Relaxed point defects in TeSe3Mg4 (P-43m)

Each is one defect in a periodic cell, named by the atoms that it adds and removes. Nearby atoms may have rearranged, and its site needn't be the most stable one. Unless it was free, the lattice is the bulk crystal's, which may come from another functional.

Mg in place of one Se atom (Mg25Se17Te6, charge +2), loosely relaxed in r2SCAN+rVV10:
48
Lattice="-6.0557 -6.0557 6.0557 -6.0557 6.0557 6.0557 -6.0557 0 -12.1115" pbc="T T T"
Mg -10.564 -1.569 -7.566
Mg -7.691 1.873 -7.572
Te -6.082 0.146 -6.195
Se -9.01 -2.952 -6.054
Se -9.19 3.122 -5.958
Te -12.17 -0.087 -5.93
Mg -10.218 -4.662 -4.674
Mg -7.514 -1.495 -4.517
Mg -13.549 -4.394 -4.378
Mg -10.595 1.58 -4.448
Mg -13.736 -1.529 -4.193
Se -3.05 -0.018 -3.061
Se -8.991 0.077 -3.106
Se -12.11 3.062 -3.001
Se -15.218 0.086 -2.911
Mg -4.469 -1.592 -1.602
Mg -13.648 1.623 -1.564
Mg -7.593 1.672 -1.614
Mg -10.528 4.521 -1.575
Mg -10.002 -1.251 -1.253
Te -12.109 -0.084 -0.075
Te -6.123 -0.038 -0.068
Se -8.954 -3.101 0.043
Te -0.065 -0.01 0.016
Se -9.112 3.024 -0.035
Mg -10.531 -4.493 1.545
Mg -10.526 1.544 1.54
Mg -13.642 -1.598 1.62
Mg -7.578 -1.595 1.634
Mg -4.711 1.568 1.568
Mg -7.674 4.445 1.563
Se -12.035 -3.016 3.008
Se -9.064 -0.014 3.012
Se -3.066 0.066 3.013
Se -12.068 3.036 2.962
Se -6.022 -3.021 3.078
Se -15.057 0.003 3.063
Se -6.139 3.018 3.099
Mg -7.69 -4.467 4.353
Mg -10.508 -1.558 4.449
Mg -4.49 4.432 4.437
Mg -13.556 1.579 4.465
Mg -7.671 1.512 4.551
Se -9.091 -3.082 6.12
Te -12.08 -0.064 6.082
Se -9.121 3.012 6.064
Mg -10.568 1.58 7.634
Mg -7.713 4.355 7.686

Mg in place of one Se atom (Mg25Se17Te6, charge +4), relaxed in r2SCAN+rVV10:
48
Lattice="-6.0557 -6.0557 6.0557 -6.0557 6.0557 6.0557 -6.0557 0 -12.1115" pbc="T T T"
Mg -8.713 0.859 -7.116
Se -8.921 -2.923 -6.253
Te -6.116 0.226 -6.259
Te -11.884 0.007 -6.144
Se -8.925 3.167 -6.057
Mg -10.168 -4.636 -4.929
Mg -7.55 -1.526 -4.533
Mg -10.552 1.765 -4.445
Mg -4.366 1.28 -4.293
Se -8.982 0.153 -3.219
Se -12.113 3.132 -3.063
Se -2.998 -0.246 -2.944
Mg -13.615 1.57 -1.77
Mg -7.57 1.792 -1.803
Mg -7.633 -4.395 -1.567
Mg -10.557 4.524 -1.625
Mg -4.542 -1.734 -1.534
Mg -9.327 -0.714 -0.897
Te -12.021 -0.132 -0.212
Te -6.339 -0.084 -0.161
Se -9.142 2.99 -0.124
Mg -12.031 -2.981 -0.037
Te -18.132 -0.029 -0.021
Se -9.241 -3.088 0.058
Mg -4.641 1.539 1.421
Mg -7.639 4.366 1.506
Mg -10.558 1.589 1.554
Mg -7.649 -1.674 1.714
Mg -13.74 -1.267 1.731
Se -12.033 -2.949 2.748
Se -3.224 -0.122 2.791
Se -6.138 -3.233 2.949
Se -12.157 3.012 2.94
Se -9.062 0.04 2.967
Se -6.018 3.008 2.96
Se -15.235 0.186 3.073
Mg -4.568 -1.776 4.241
Mg -10.533 -1.525 4.346
Mg -7.565 1.599 4.415
Mg -7.663 -4.609 4.454
Se -9.183 -3.102 5.886
Te -12.185 -0.071 5.952
Se -9.076 2.921 6.032
Mg -7.972 -1.266 7.117
Mg -10.576 1.485 7.534
Mg -7.661 4.438 7.542
Se -9.053 -0.015 8.998
Mg -10.516 -1.581 10.413

Mg in place of one Se atom (Mg25Se17Te6, charge -2), relaxed in r2SCAN+rVV10:
48
Lattice="-6.0557 -6.0557 6.0557 -6.0557 6.0557 6.0557 -6.0557 0 -12.1115" pbc="T T T"
Mg -7.583 -1.512 -10.546
Se -8.897 0.129 -9.058
Mg -10.433 -1.504 -7.702
Mg -7.166 1.964 -6.827
Se -8.972 -3.008 -6.238
Te -11.994 -5.835 -5.909
Se -9.303 3.059 -5.898
Te -6.034 -0.319 -5.773
Mg -10.588 1.471 -4.378
Mg -4.417 1.454 -4.437
Mg -10.162 -4.154 -4.253
Mg -7.858 -1.747 -4.26
Mg -13.013 -3.861 -3.518
Se -6.153 2.934 -3.188
Se -12.122 3.036 -3.055
Se -2.902 -0.066 -2.988
Se -9.22 -0.076 -2.894
Mg -10.854 -2.361 -1.861
Mg -13.641 1.532 -1.653
Mg -7.776 -4.443 -1.559
Mg -4.478 -1.582 -1.604
Mg -16.558 -1.509 -1.567
Mg -7.662 1.511 -1.625
Mg -10.544 4.413 -1.554
Te -12.092 -0.16 -0.168
Te -5.967 0.064 0.024
Se -9.04 2.986 -0.002
Se -9.113 -3.057 0.117
Mg -10.641 1.562 1.445
Mg -13.748 -1.557 1.516
Mg -7.659 -1.51 1.539
Mg -7.573 4.449 1.533
Mg -4.25 1.728 1.557
Se -9.111 0.104 2.947
Se -6.03 -2.92 2.977
Se -5.976 3.067 3.008
Se -15.108 -0.117 3.088
Se -12.113 2.936 3.093
Mg -10.714 -1.509 4.178
Mg -7.551 -4.417 4.44
Mg -7.591 1.616 4.422
Se -9.279 -2.973 5.642
Te -12.113 0.026 5.994
Te -6.095 -0.031 6.013
Se -9.018 3.084 6.022
Mg -7.97 -1.568 7.425
Mg -10.569 1.691 7.554
Se -9.186 0.116 9.013

Mg in place of one Se atom (Mg25Se17Te6, charge +3, atomic moments summing to 0.2 μB), relaxed in r2SCAN+rVV10:
48
Lattice="-6.0557 -6.0557 6.0557 -6.0557 6.0557 6.0557 -6.0557 0 -12.1115" pbc="T T T"
Mg -8.638 0.696 -6.995
Se -8.904 -2.883 -6.282
Te -5.962 0.203 -6.211
Te -12.033 -0.046 -6.109
Se -8.913 3.146 -6.085
Te -12.107 6.047 -6.027
Mg -9.958 -4.802 -5.069
Mg -7.571 -1.456 -4.574
Mg -10.527 1.679 -4.534
Mg -4.28 1.342 -4.307
Se -8.986 0.155 -3.185
Se -6.12 -3.007 -3.131
Se -12.083 3.066 -3.103
Se -2.966 -0.229 -2.941
Mg -13.632 1.56 -1.762
Mg -7.539 1.786 -1.835
Mg -7.64 -4.372 -1.574
Mg -4.538 -1.712 -1.556
Mg -10.54 4.469 -1.647
Mg -9.319 -0.615 -0.837
Te -12.013 -0.122 -0.227
Te -6.298 -0.065 -0.154
Mg -12.067 -2.996 -0.077
Se -9.118 2.949 -0.124
Se -9.225 -3.038 0.04
Mg -4.633 1.536 1.464
Mg -10.6 1.594 1.541
Mg -7.635 4.352 1.509
Mg -7.644 -1.654 1.699
Mg -13.798 -1.244 1.654
Se -12.043 -2.925 2.706
Se -3.197 -0.101 2.808
Se -9.085 0.052 2.945
Se -6.14 -3.192 2.971
Se -6.032 3.003 2.994
Se -15.224 0.167 3.117
Mg -4.58 -1.705 4.284
Mg -10.567 -1.51 4.317
Mg -7.6 1.581 4.438
Mg -7.65 -4.591 4.478
Se -9.253 -3.118 5.858
Te -12.192 -0.055 5.959
Se -9.1 2.94 6.036
Mg -8.095 -1.282 7.133
Mg -10.597 1.512 7.548
Mg -7.666 4.424 7.576
Se -9.121 -0.003 9.019
Mg -10.54 -1.57 10.479

Mg in place of one Se atom (Mg25Se17Te6, charge -1, atomic moments summing to 0.3 μB), relaxed in r2SCAN+rVV10:
48
Lattice="-6.0557 -6.0557 6.0557 -6.0557 6.0557 6.0557 -6.0557 0 -12.1115" pbc="T T T"
Mg -7.667 -1.509 -10.427
Mg -7.865 1.702 -7.657
Mg -10.647 -1.668 -7.479
Mg -10.651 4.6 -7.48
Se -8.827 -3.001 -6.212
Te -6.044 0.096 -6.167
Se -9.264 3.046 -5.982
Te -12.055 -5.782 -5.718
Mg -7.548 -1.505 -4.542
Mg -10.587 1.499 -4.439
Mg -9.816 -4.289 -4.25
Mg -12.406 -3.434 -3.781
Se -9.05 -0.032 -3.069
Se -6.047 2.92 -3.099
Se -12.082 3.046 -3.051
Se -2.996 -0.064 -2.984
Mg -10.4 -2.106 -1.981
Mg -13.559 1.492 -1.659
Mg -7.598 -4.489 -1.558
Mg -4.527 -1.606 -1.588
Mg -7.662 1.554 -1.609
Mg -10.508 4.503 -1.621
Te -11.972 -0.273 -0.278
Te -6.083 -0.004 0.022
Se -9.104 3.017 -0.02
Se -9.008 -3.078 0.053
Mg -13.578 -1.714 1.427
Mg -10.606 1.476 1.422
Mg -10.461 -4.553 1.564
Mg -7.689 -1.543 1.615
Mg -7.637 4.446 1.566
Mg -4.492 1.582 1.654
Se -14.853 -0.207 3.048
Se -9.139 0.065 3.018
Se -12.102 2.977 2.953
Se -6.181 -3.005 3.105
Se -3.21 -0.099 3.127
Se -6.067 3.088 3.102
Mg -10.65 -1.56 4.342
Mg -7.663 1.617 4.512
Mg -7.677 -4.495 4.571
Se -9.329 -3.06 5.912
Te -12.072 0.005 6.094
Te -6.227 -0.028 6.146
Se -9.09 3.103 6.096
Mg -8.156 -1.486 7.6
Mg -10.627 1.734 7.666
Se -9.3 0.157 9.182

Mg in place of one Se atom (Mg25Se17Te6, charge -3, atomic moments summing to 0.2 μB), loosely relaxed in r2SCAN+rVV10:
48
Lattice="-6.0557 -6.0557 6.0557 -6.0557 6.0557 6.0557 -6.0557 0 -12.1115" pbc="T T T"
Se -8.878 -0.033 -9.227
Se -9.082 -3.045 -6.227
Se -9.165 3.029 -5.857
Te -6.18 -0.244 -5.697
Mg -10.737 -4.004 -4.409
Mg -10.582 1.524 -4.387
Mg -4.351 1.316 -4.321
Mg -8.034 -1.846 -4.181
Se -6.185 3.018 -3.275
Se -2.84 -0.157 -2.967
Se -12.15 3.03 -3.035
Se -9.263 -0.005 -2.847
Mg -13.447 -3.836 -2.712
Mg -10.73 -2.249 -1.963
Mg -16.217 -1.773 -1.869
Mg -13.724 1.54 -1.67
Mg -7.678 1.572 -1.65
Mg -7.919 -4.325 -1.632
Mg -4.487 -1.612 -1.607
Mg -10.686 4.476 -1.486
Te -17.883 -0.061 -0.15
Te -12.198 -0.116 -0.066
Mg -12.635 -3.5 -0.026
Te -5.941 0.119 -0.03
Se -9.095 3.024 -0.035
Se -9.18 -3.07 0.227
Mg -7.596 -1.515 1.5
Mg -10.649 1.586 1.459
Mg -7.546 4.4 1.489
Mg -4.101 1.795 1.574
Mg -14.031 -1.31 1.669
Se -5.976 -2.967 2.899
Se -9.082 0.089 2.888
Se -5.994 2.978 2.926
Se -15.449 0.091 3.142
Se -12.121 2.949 3.086
Mg -10.627 -1.515 4.171
Mg -4.335 -1.518 4.335
Mg -7.416 -4.517 4.408
Mg -7.57 1.567 4.386
Se -9.139 -3.019 5.567
Te -12.19 0.023 5.879
Se -9.021 3.017 5.944
Te -6.029 -0.052 5.981
Mg -7.712 -1.835 7.452
Mg -10.531 1.604 7.478
Mg -7.489 4.484 7.455
Se -9.023 0.085 8.832

Mg in place of one Te atom (Mg25Se18Te5, charge +4), relaxed in r2SCAN+rVV10:
48
Lattice="-6.0557 -6.0557 6.0557 -6.0557 6.0557 6.0557 -6.0557 0 -12.1115" pbc="T T T"
Mg -7.538 1.574 -7.689
Mg -10.379 4.172 -7.734
Te -6.108 -0.124 -6.171
Se -9.315 -3.024 -6.124
Se -9.023 2.935 -6.043
Mg -4.557 1.421 -4.564
Mg -7.642 -1.585 -4.481
Mg -10.437 1.498 -4.426
Mg -13.812 -1.268 -4.254
Mg -9.99 -4.372 -4.069
Se -12.062 -3.063 -3.283
Se -3.146 -0.228 -3.102
Se -12.105 2.948 -3.08
Se -9.045 -0.07 -3.008
Se -5.938 2.877 -2.957
Se -15.323 0.084 -2.807
Mg -4.634 -1.74 -1.622
Mg -10.446 -1.614 -1.55
Mg -7.591 1.476 -1.534
Mg -13.667 1.584 -1.51
Mg -10.511 4.321 -1.546
Te -12.151 -0.118 -0.062
Se -9.082 -3.173 0.004
Se -9.089 2.88 0.001
Te -6.018 -0.111 0.058
Mg -7.715 -1.611 1.549
Mg -10.587 1.471 1.536
Mg -4.492 1.589 1.497
Mg -7.664 4.32 1.544
Mg -13.538 -1.741 1.619
Se -2.832 0.092 2.794
Se -9.123 -0.071 3.006
Se -12.237 2.875 2.96
Se -15.025 -0.231 3.101
Se -6.062 2.945 3.069
Se -6.087 -3.066 3.271
Mg -8.157 -4.374 4.053
Mg -4.344 -1.26 4.239
Mg -7.727 1.497 4.42
Mg -10.525 -1.586 4.478
Mg -13.617 1.415 4.568
Mg -6.048 -2.859 6.048
Se -9.143 2.935 6.033
Se -8.84 -3.025 6.109
Te -6.05 -0.006 6.051
Te -12.062 -0.129 6.168
Mg -10.618 1.564 7.676
Mg -7.785 4.176 7.721

Mg in place of one Te atom (Mg25Se18Te5, charge -2), relaxed in r2SCAN+rVV10:
48
Lattice="-6.0557 -6.0557 6.0557 -6.0557 6.0557 6.0557 -6.0557 0 -12.1115" pbc="T T T"
Se -9.128 0.069 -9.008
Mg -10.498 -1.596 -7.608
Mg -7.795 1.683 -7.529
Te -6.164 0.051 -5.976
Se -9.18 -3.06 -5.948
Se -9.206 3.071 -5.864
Mg -10.698 -4.78 -4.382
Mg -7.721 -1.61 -4.436
Mg -10.653 1.606 -4.353
Se -3.021 -0.015 -3.115
Se -12.259 3.174 -3.071
Se -12.151 -3.058 -2.962
Se -6.081 -3.056 -2.981
Se -9.171 -0.038 -2.965
Se -6.1 3.065 -2.926
Mg -4.418 -1.562 -1.65
Mg -7.665 1.511 -1.558
Mg -13.778 1.661 -1.568
Mg -10.686 4.514 -1.567
Mg -10.603 -1.603 -1.497
Mg -7.582 -4.409 -1.346
Mg -16.779 -0.748 -0.203
Se -9.274 2.912 -0.091
Te -6.072 -0.104 -0.014
Te -12.244 -0.018 0.032
Se -9.109 -2.962 0.138
Mg -1.333 -0.836 1.322
Mg -7.868 4.396 1.395
Mg -4.392 1.523 1.457
Mg -10.613 1.488 1.618
Mg -10.582 -4.458 1.656
Mg -13.833 -1.507 1.731
Mg -7.559 -1.627 1.756
Se -6.205 2.892 2.684
Se -5.977 -3.14 3.125
Se -9.108 -0.012 3.084
Se -15.073 0.05 3.369
Mg -7.606 1.637 4.441
Mg -10.469 -1.632 4.58
Mg -7.245 -5.223 4.874
Se -8.938 -3.144 5.968
Te -6.025 0.038 6.013
Se -8.904 3.226 5.962
Te -11.999 0.006 6.243
Mg -7.565 -1.64 7.535
Mg -10.29 1.863 7.56
Se -8.89 0.116 8.835
Mg -11.375 -0.732 9.196

Mg in place of one Te atom (Mg25Se18Te5, charge -4, atomic moments summing to 0.5 μB), relaxed in r2SCAN+rVV10:
48
Lattice="-6.0557 -6.0557 6.0557 -6.0557 6.0557 6.0557 -6.0557 0 -12.1115" pbc="T T T"
Mg -7.46 1.383 -7.883
Se -8.979 2.744 -6.374
Se -8.965 -2.703 -6.184
Te -5.771 -0.075 -6.226
Te -12.054 0.108 -5.996
Mg -11.187 5.717 -5.123
Mg -10.815 -3.748 -4.779
Mg -7.493 -1.422 -4.543
Mg -10.358 1.931 -4.305
Se -9.118 -0.098 -3.053
Se -6.019 -2.929 -3.025
Se -12.221 -2.718 -2.921
Se -2.831 0.039 -2.879
Se -12.433 2.746 -2.933
Mg -10.35 4.204 -2.055
Mg -7.96 1.923 -1.901
Mg -7.711 -4.348 -1.673
Mg -4.445 -1.464 -1.575
Mg -10.575 -1.464 -1.433
Mg -13.954 1.387 -1.427
Te -6.196 0.134 -0.164
Se -9.043 -2.961 0.05
Se -9.194 2.994 0.119
Te -12.325 -0.116 0.233
Mg -4.462 1.56 1.44
Mg -10.374 -4.572 1.61
Mg -7.544 -1.532 1.585
Mg -10.628 1.526 1.619
Mg -7.71 4.45 1.607
Mg -14.162 -1.873 1.779
Se -2.986 -0.064 2.763
Se -15.315 0.43 2.832
Se -11.975 -3.08 2.946
Se -6.113 2.907 2.926
Se -9.102 -0.041 3.037
Se -6.058 -3.01 3.088
Mg -4.469 -1.41 4.353
Mg -10.494 -1.689 4.479
Mg -7.651 1.533 4.473
Mg -4.746 4.311 4.64
Mg -6.914 -4.824 5.19
Te -12.224 -0.044 5.943
Se -9.219 2.918 5.989
Se -8.976 -3.037 6.055
Mg -7.484 4.314 7.363
Mg -7.743 -1.42 7.641
Mg -10.673 1.547 7.643
Se -9.351 -0.076 9.117

Mg in place of one Te atom (Mg25Se18Te5, charge +1, atomic moments summing to 0.3 μB), relaxed in r2SCAN+rVV10:
48
Lattice="-6.0557 -6.0557 6.0557 -6.0557 6.0557 6.0557 -6.0557 0 -12.1115" pbc="T T T"
Mg -7.529 -1.237 -10.567
Se -9.091 0.078 -9.036
Mg -10.51 -1.572 -7.618
Mg -7.596 1.646 -7.613
Se -9.063 -3.04 -6.103
Te -12.093 -0.001 -6.022
Te -6.049 0.004 -6.038
Se -9.065 3.087 -6.045
Mg -10.485 -4.744 -4.746
Mg -7.678 -1.579 -4.502
Mg -10.504 1.63 -4.487
Mg -13.644 -1.577 -4.39
Se -12.033 -3.202 -3.182
Se -12.11 3.178 -3.153
Se -2.991 -0.054 -2.976
Se -15.105 0.045 -2.992
Se -9.1 -0.005 -3.04
Se -6.018 2.99 -2.988
Mg -10.531 -1.675 -1.665
Mg -13.618 1.675 -1.65
Mg -7.656 -4.5 -1.604
Mg -4.676 -1.581 -1.59
Mg -7.64 1.533 -1.579
Mg -10.527 4.501 -1.593
Mg -16.475 -1.018 -1.042
Te -12.103 -0.038 -0.101
Se -9.064 -3.048 -0.003
Se -9.109 2.998 -0.034
Te -6.059 0.04 0.117
Mg -7.641 4.465 1.434
Mg -10.559 1.53 1.53
Mg -10.528 -4.46 1.564
Mg -7.625 -1.655 1.625
Mg -13.622 -1.59 1.596
Mg -4.47 1.667 1.673
Se -15.112 -0.036 3.01
Se -9.105 -0.041 2.997
Se -12.154 2.993 2.975
Se -6.061 -3.108 3.146
Se -6.095 3.2 3.197
Mg -10.509 -1.601 4.492
Mg -7.653 1.442 4.465
Mg -7.494 4.704 4.71
Mg -7.502 -4.515 4.806
Te -12.065 0.038 6.044
Se -9.066 3.082 6.008
Se -9.068 -2.998 6.143
Mg -10.519 1.573 7.702

Mg in place of one Te atom (Mg25Se18Te5, charge -1, atomic moments summing to 0.3 μB), relaxed in r2SCAN+rVV10:
48
Lattice="-6.0557 -6.0557 6.0557 -6.0557 6.0557 6.0557 -6.0557 0 -12.1115" pbc="T T T"
Mg -7.338 -0.962 -10.63
Se -9.105 0.08 -9.006
Mg -10.491 -1.602 -7.611
Mg -7.834 1.745 -7.501
Te -6.208 0.06 -5.979
Se -9.229 -3.121 -5.938
Se -9.277 3.188 -5.871
Mg -7.74 -1.645 -4.441
Mg -10.647 1.622 -4.354
Mg -10.786 -4.748 -4.325
Se -3.002 -0.02 -3.102
Se -9.165 -0.03 -2.984
Se -12.263 3.138 -3.021
Se -12.177 -3.027 -2.928
Se -6.071 3.037 -2.907
Mg -4.435 -1.561 -1.651
Mg -7.669 1.507 -1.553
Mg -10.693 4.526 -1.55
Mg -10.575 -1.596 -1.494
Mg -13.782 1.63 -1.54
Mg -7.593 -4.439 -1.395
Mg -16.959 -0.746 -0.234
Se -9.271 2.923 -0.087
Te -6.071 -0.099 -0.009
Te -12.226 -0.031 0.042
Se -9.101 -3.001 0.121
Mg -7.853 4.383 1.395
Mg -4.41 1.518 1.475
Mg -10.584 -4.48 1.65
Mg -10.603 1.486 1.627
Mg -7.578 -1.626 1.73
Mg -13.766 -1.546 1.753
Se -6.175 2.92 2.711
Se -5.967 -3.119 3.088
Se -9.09 -0.012 3.102
Se -12.134 2.994 3.07
Se -15.105 0.033 3.294
Mg -7.59 1.652 4.447
Mg -10.415 -1.682 4.582
Mg -7.195 -5.107 4.724
Se -8.87 -3.222 5.98
Te -6.012 0.044 6.011
Se -8.853 3.295 5.975
Te -11.974 -0.005 6.216
Mg -7.552 -1.63 7.542
Mg -10.269 1.891 7.531
Se -8.914 0.116 8.843
Mg -11.381 -0.699 9.108

Mg in place of one Te atom (Mg25Se18Te5, charge -5, atomic moments summing to 0.2 μB), relaxed in r2SCAN+rVV10:
48
Lattice="-6.0557 -6.0557 6.0557 -6.0557 6.0557 6.0557 -6.0557 0 -12.1115" pbc="T T T"
Mg -7.398 1.306 -8.007
Mg -10.564 4.414 -7.522
Se -8.913 2.627 -6.429
Te -5.766 -0.083 -6.227
Se -9.014 -2.704 -6.128
Te -12.066 0.13 -6.041
Mg -11.085 5.574 -5.089
Mg -10.8 -3.873 -4.716
Mg -7.513 -1.391 -4.542
Mg -13.474 4.351 -4.451
Mg -10.444 2.013 -4.345
Se -9.143 -0.054 -3.07
Se -5.998 -2.882 -3.014
Se -12.199 -2.699 -2.935
Se -2.834 0.052 -2.902
Se -12.523 2.554 -2.779
Mg -10.501 4.228 -2.163
Mg -8.009 1.962 -1.93
Mg -7.686 -4.296 -1.65
Mg -4.425 -1.418 -1.55
Mg -10.586 -1.417 -1.438
Mg -14.198 1.219 -1.294
Te -6.232 0.153 -0.161
Se -9.053 -2.924 0.066
Se -9.2 3.029 0.094
Te -12.318 -0.121 0.275
Mg -4.512 1.591 1.45
Mg -10.396 -4.559 1.608
Mg -7.538 -1.516 1.616
Mg -10.622 1.558 1.611
Mg -7.702 4.469 1.593
Mg -14.252 -1.845 1.678
Se -3.103 -0.072 2.791
Se -12.012 -3.065 2.933
Se -15.263 0.466 2.896
Se -6.087 2.986 2.953
Se -6.051 -3.043 3.064
Se -9.096 -0.001 3.061
Mg -4.514 -1.45 4.384
Mg -10.498 -1.695 4.466
Mg -7.641 1.614 4.479
Mg -6.774 -4.992 5.264
Te -12.209 -0.019 5.924
Se -8.989 -3.105 6.002
Se -9.141 3.031 6.025
Mg -7.685 -1.496 7.519
Mg -10.627 1.593 7.574
Se -9.286 -0.111 8.905

One interstitial Mg atom (Mg49Se36Te12, charge +2), relaxed in r2SCAN+rVV10:
97
Lattice="6.0557 12.1115 6.0557 6.0557 6.0557 -12.1115 -6.0557 12.1115 -6.0557" pbc="T T T"
Mg 1.323 19.796 -16.546
Se 0.009 15.151 -15.16
Se 3.025 12.108 -15.134
Mg 4.481 13.652 -13.676
Mg 1.542 16.531 -13.655
Mg 4.468 25.864 -13.647
Mg 4.439 19.796 -13.431
Se 3.018 9.099 -12.097
Te 0.003 12.133 -12.11
Te 6.078 12.101 -12.078
Se 3.062 15.154 -12.123
Te 0.032 18.204 -12.128
Te 6.077 18.16 -12.078
Te 6.022 24.21 -12.123
Se 2.964 21.272 -12.031
Mg 1.584 13.717 -10.56
Mg -1.566 16.618 -10.566
Mg 4.426 10.572 -10.532
Mg 7.604 13.751 -10.515
Mg 4.471 16.61 -10.509
Mg 1.552 19.768 -10.474
Mg 7.631 19.761 -10.497
Mg 4.469 22.69 -10.467
Mg 7.617 25.767 -10.533
Se 3.014 6.078 -9.064
Se -0.02 9.092 -9.073
Se 3.004 12.156 -9.066
Se 0.023 15.183 -9.103
Se 6.037 15.169 -9.064
Se 3.029 18.19 -9.078
Se 9.076 18.177 -9.071
Se 6.05 21.213 -9.074
Se 3.02 24.264 -9.053
Se 5.974 9.159 -9.01
Se 9.02 12.192 -9.012
Mg -1.555 13.688 -7.801
Mg 1.661 10.449 -7.717
Mg 4.429 7.64 -7.594
Mg 7.59 10.588 -7.582
Mg 4.486 13.714 -7.625
Mg 1.594 16.62 -7.636
Mg 7.628 16.611 -7.616
Mg 4.478 19.767 -7.626
Mg 10.504 19.758 -7.626
Mg 1.581 22.671 -7.618
Mg 7.626 22.651 -7.625
Mg 4.48 25.831 -7.622
Te 0.035 12.083 -6.081
Se 3.038 15.18 -6.058
Te 0.021 18.206 -6.068
Te 12.083 18.155 -6.068
Se 3.028 21.211 -6.055
Se 3.032 3.053 -6.048
Te -0.01 6.057 -6.039
Se 3.004 9.099 -6.008
Te 6.025 12.157 -6.012
Se -3 15.123 -5.974
Se 9.061 15.165 -6.025
Te 6.049 18.19 -6.05
Mg 1.575 7.608 -4.455
Mg -1.565 10.364 -4.487
Mg 4.486 10.546 -4.453
Mg -1.526 13.643 -4.526
Mg 1.745 13.687 -4.479
Mg 4.503 16.612 -4.464
Mg 10.503 16.607 -4.457
Mg 1.583 19.785 -4.473
Mg 7.627 19.754 -4.475
Mg 4.48 22.652 -4.5
Mg 7.625 13.717 -4.446
Mg -1.614 16.85 -4.433
Se 0.001 3.018 -3.014
Se 3.057 6.054 -3.013
Se 0.015 9.066 -2.99
Se 6.04 9.108 -2.999
Se 3.039 12.112 -2.985
Se -3.002 12.198 -3.05
Se -0.082 15.123 -3.048
Se 6.046 15.16 -3.006
Se 3.01 18.167 -3.041
Se -0.008 21.202 -3.019
Se 3.012 24.219 -3.042
Mg 1.537 4.522 -1.636
Mg 4.47 7.668 -1.561
Mg 1.588 10.534 -1.553
Mg 7.628 16.601 -1.568
Mg 4.472 19.723 -1.582
Mg 1.567 22.646 -1.587
Mg 4.502 13.706 -1.549
Mg 1.636 16.637 -1.524
Se 3.023 9.094 0.021
Te 6.051 12.115 0.02
Se 3.018 15.132 0.009
Se 3.001 21.174 -0.013
Mg 4.47 10.55 1.597
Mg 7.629 13.708 1.559
Mg 4.471 16.584 1.59
